Relaxed crystal structures

MgMnGe3O8 (P63mc), relaxed in r2SCAN+U:
{"group": "P6_3mc", "cell": {"a": 5.768, "c": 9.623}, "sites": [["Mg", "2b", "1/3", "2/3", 0.937], ["Mn", "2b", "1/3", "2/3", 0.5447], ["Ge", "6c", 0.1628, 0.8372, 0.2593], ["O", "2a", 0, 0, 0.3672], ["O", "2b", "1/3", "2/3", 0.149], ["O", "6c", 0.4828, 0.5172, 0.3681], ["O", "6c", 0.1571, 0.8429, 0.6611]]}

Mg8Ni3Mn2O13 (P-1), relaxed in r2SCAN+U:
{"group": "P-1", "cell": {"a": 5.18, "b": 5.2, "c": 9.484, "alpha": 79.46, "beta": 90.1, "gamma": 80.35}, "sites": [["Ni", "1a", 0, 0, 0], ["Mg", "2i", 0.458, 0.2307, 0.0769], ["Ni", "2i", 0.9215, 0.4619, 0.154], ["Mn", "2i", 0.3828, 0.6894, 0.2302], ["Mg", "2i", 0.8459, 0.9221, 0.3063], ["Mg", "2i", 0.3035, 0.1532, 0.3856], ["Mg", "2i", 0.7682, 0.3824, 0.4602], ["O", "1b", 0, 0, 0.5], ["O", "2i", 0.4592, 0.2312, 0.5723], ["O", "2i", 0.9322, 0.4633, 0.6505], ["O", "2i", 0.3846, 0.7048, 0.7295], ["O", "2i", 0.85, 0.9155, 0.8069], ["O", "2i", 0.3042, 0.1483, 0.8878], ["O", "2i", 0.7691, 0.3875, 0.9666]]}

Mg8Ni3Mn2O13 (Cm), relaxed in r2SCAN+U:
{"group": "Cm", "cell": {"a": 9.905, "b": 3.001, "c": 17.238, "beta": 105.03}, "sites": [["Ni", "2a", 0, 0, 0], ["Mg", "2a", 0.3073, 0, 0.0764], ["Mn", "2a", 0.6151, 0, 0.1564], ["Mn", "2a", 0.9302, 0, 0.2379], ["Mg", "2a", 0.2381, 0, 0.3175], ["Ni", "2a", 0.545, 0, 0.3944], ["Mg", "2a", 0.8512, 0, 0.4701], ["Ni", "2a", 0.159, 0, 0.5454], ["Mg", "2a", 0.4673, 0, 0.6212], ["Mg", "2a", 0.773, 0, 0.6963], ["Mg", "2a", 0.0801, 0, 0.7728], ["Mg", "2a", 0.3872, 0, 0.8493], ["Mg", "2a", 0.693, 0, 0.9244], ["O", "2a", 0.5042, 0, 0.5078], ["O", "2a", 0.8143, 0, 0.5835], ["O", "2a", 0.1195, 0, 0.6596], ["O", "2a", 0.4267, 0, 0.7348], ["O", "2a", 0.7335, 0, 0.8108], ["O", "2a", 0.0406, 0, 0.886], ["O", "2a", 0.3461, 0, 0.9622], ["O", "2a", 0.6562, 0, 0.0374], ["O", "2a", 0.9541, 0, 0.1129], ["O", "2a", 0.2727, 0, 0.1971], ["O", "2a", 0.5912, 0, 0.2813], ["O", "2a", 0.8886, 0, 0.357], ["O", "2a", 0.1987, 0, 0.4318]]}

Mg8Ni3Mn2O13 (P1), relaxed in r2SCAN+U:
{"group": "P1", "cell": {"a": 5.187, "b": 6.701, "c": 7.94, "alpha": 115.06, "beta": 96.29, "gamma": 82.67}, "sites": [["Ni", "1a", 0, 0, 0], ["Mg", "1a", 0.7707, 0.4638, 0.0823], ["Mn", "1a", 0.5402, 0.9303, 0.1587], ["Ni", "1a", 0.3015, 0.3884, 0.2347], ["Mg", "1a", 0.0785, 0.8485, 0.3129], ["Mn", "1a", 0.8389, 0.3095, 0.3883], ["Mg", "1a", 0.608, 0.7725, 0.4664], ["Ni", "1a", 0.381, 0.2359, 0.5473], ["Mg", "1a", 0.1475, 0.6936, 0.6194], ["Mg", "1a", 0.9209, 0.1566, 0.6988], ["Mg", "1a", 0.6908, 0.6186, 0.7751], ["Mg", "1a", 0.4576, 0.08, 0.8485], ["Mg", "1a", 0.2329, 0.5413, 0.9284], ["O", "1a", 0.4865, 0.5081, 0.5079], ["O", "1a", 0.2656, 0.965, 0.5819], ["O", "1a", 0.0377, 0.4294, 0.6667], ["O", "1a", 0.8032, 0.8846, 0.7337], ["O", "1a", 0.5768, 0.3518, 0.8143], ["O", "1a", 0.3426, 0.8068, 0.8815], ["O", "1a", 0.1135, 0.2704, 0.9649], ["O", "1a", 0.8934, 0.7288, 0.0416], ["O", "1a", 0.6505, 0.1989, 0.1089], ["O", "1a", 0.4203, 0.6514, 0.1979], ["O", "1a", 0.1893, 0.117, 0.2739], ["O", "1a", 0.9578, 0.5883, 0.3506], ["O", "1a", 0.7308, 0.0369, 0.4372]]}

Mg8Ni3Mn2O13 (P1), relaxed in r2SCAN:
{"group": "P1", "cell": {"a": 5.175, "b": 6.688, "c": 7.926, "alpha": 115.08, "beta": 96.29, "gamma": 82.69}, "sites": [["Ni", "1a", 0, 0, 0], ["Mg", "1a", 0.7709, 0.4639, 0.0823], ["Mn", "1a", 0.5403, 0.9326, 0.1591], ["Ni", "1a", 0.3018, 0.3885, 0.2343], ["Mg", "1a", 0.0787, 0.8482, 0.3121], ["Mn", "1a", 0.8381, 0.3075, 0.3864], ["Mg", "1a", 0.6076, 0.772, 0.4654], ["Ni", "1a", 0.3807, 0.2356, 0.5461], ["Mg", "1a", 0.1468, 0.6926, 0.6186], ["Mg", "1a", 0.9207, 0.1564, 0.6981], ["Mg", "1a", 0.6908, 0.6184, 0.7746], ["Mg", "1a", 0.4572, 0.0798, 0.8479], ["Mg", "1a", 0.2334, 0.5416, 0.9281], ["O", "1a", 0.4864, 0.5074, 0.507], ["O", "1a", 0.2654, 0.9647, 0.5812], ["O", "1a", 0.0376, 0.4287, 0.6657], ["O", "1a", 0.8031, 0.8845, 0.7333], ["O", "1a", 0.5767, 0.3514, 0.8137], ["O", "1a", 0.3427, 0.807, 0.8816], ["O", "1a", 0.1135, 0.2703, 0.9649], ["O", "1a", 0.8926, 0.7293, 0.0413], ["O", "1a", 0.6503, 0.1986, 0.1083], ["O", "1a", 0.4209, 0.6524, 0.1971], ["O", "1a", 0.1893, 0.1162, 0.2733], ["O", "1a", 0.9576, 0.5877, 0.3502], ["O", "1a", 0.7303, 0.0366, 0.4362]]}

MgMnTi3O8 (R3m), relaxed in r2SCAN+U:
{"group": "R3m", "cell": {"a": 5.985, "c": 14.571}, "sites": [["Mn", "3a", 0, 0, 0.379], ["Mg", "3a", 0, 0, 0.6138], ["Ti", "9b", 0.4999, 0.5001, 0.4962], ["O", "3a", 0, 0, 0.2371], ["O", "3a", 0, 0, 0.7532], ["O", "9b", 0.1526, 0.8474, 0.0947], ["O", "9b", 0.8432, 0.1568, 0.8964]]}

MgMnTi3O8 (Pmn21), relaxed in r2SCAN+U:
{"group": "Pmn2_1", "cell": {"a": 6.032, "b": 6.04, "c": 8.317}, "sites": [["Mn", "2a", 0, 0.7442, 0.125], ["Mg", "2a", 0, 0.257, 0.8942], ["Ti", "2a", 0, 0.5037, 0.5096], ["Ti", "4b", 0.2504, 0.2294, 0.2603], ["O", "2a", 0, 0.4741, 0.2727], ["O", "2a", 0, 0.0398, 0.2398], ["O", "4b", 0.2707, 0.7239, 0.9867], ["O", "2a", 0, 0.5229, 0.7484], ["O", "2a", 0, 0.9649, 0.782], ["O", "4b", 0.2644, 0.2805, 0.0304]]}

Mg8Ni3Mn2O13 (P1), relaxed in r2SCAN+U:
{"group": "P1", "cell": {"a": 5.195, "b": 5.184, "c": 9.48, "alpha": 79.49, "beta": 89.96, "gamma": 80.46}, "sites": [["Ni", "1a", 0, 0, 0], ["Mg", "1a", 0.4597, 0.2306, 0.0747], ["Mn", "1a", 0.9212, 0.4599, 0.1568], ["Mg", "1a", 0.3821, 0.6914, 0.2322], ["Mn", "1a", 0.8437, 0.9226, 0.3109], ["Mg", "1a", 0.3083, 0.1522, 0.3914], ["Ni", "1a", 0.7658, 0.3835, 0.4667], ["Mg", "1a", 0.2279, 0.6129, 0.5439], ["Ni", "1a", 0.6892, 0.8442, 0.6185], ["Mg", "1a", 0.1507, 0.074, 0.6964], ["Mg", "1a", 0.6154, 0.3072, 0.7684], ["Mg", "1a", 0.0731, 0.5382, 0.8485], ["Mg", "1a", 0.536, 0.7727, 0.9213], ["O", "1a", 0.0026, 0.0009, 0.5083], ["O", "1a", 0.4597, 0.2283, 0.5816], ["O", "1a", 0.9221, 0.4603, 0.6572], ["O", "1a", 0.3804, 0.6906, 0.7334], ["O", "1a", 0.8444, 0.9215, 0.8095], ["O", "1a", 0.305, 0.1559, 0.8838], ["O", "1a", 0.7636, 0.3836, 0.9573], ["O", "1a", 0.2374, 0.6168, 0.0366], ["O", "1a", 0.6819, 0.8547, 0.1102], ["O", "1a", 0.1678, 0.0686, 0.1933], ["O", "1a", 0.5979, 0.3145, 0.2728], ["O", "1a", 0.084, 0.5284, 0.3559], ["O", "1a", 0.5265, 0.7652, 0.4287]]}
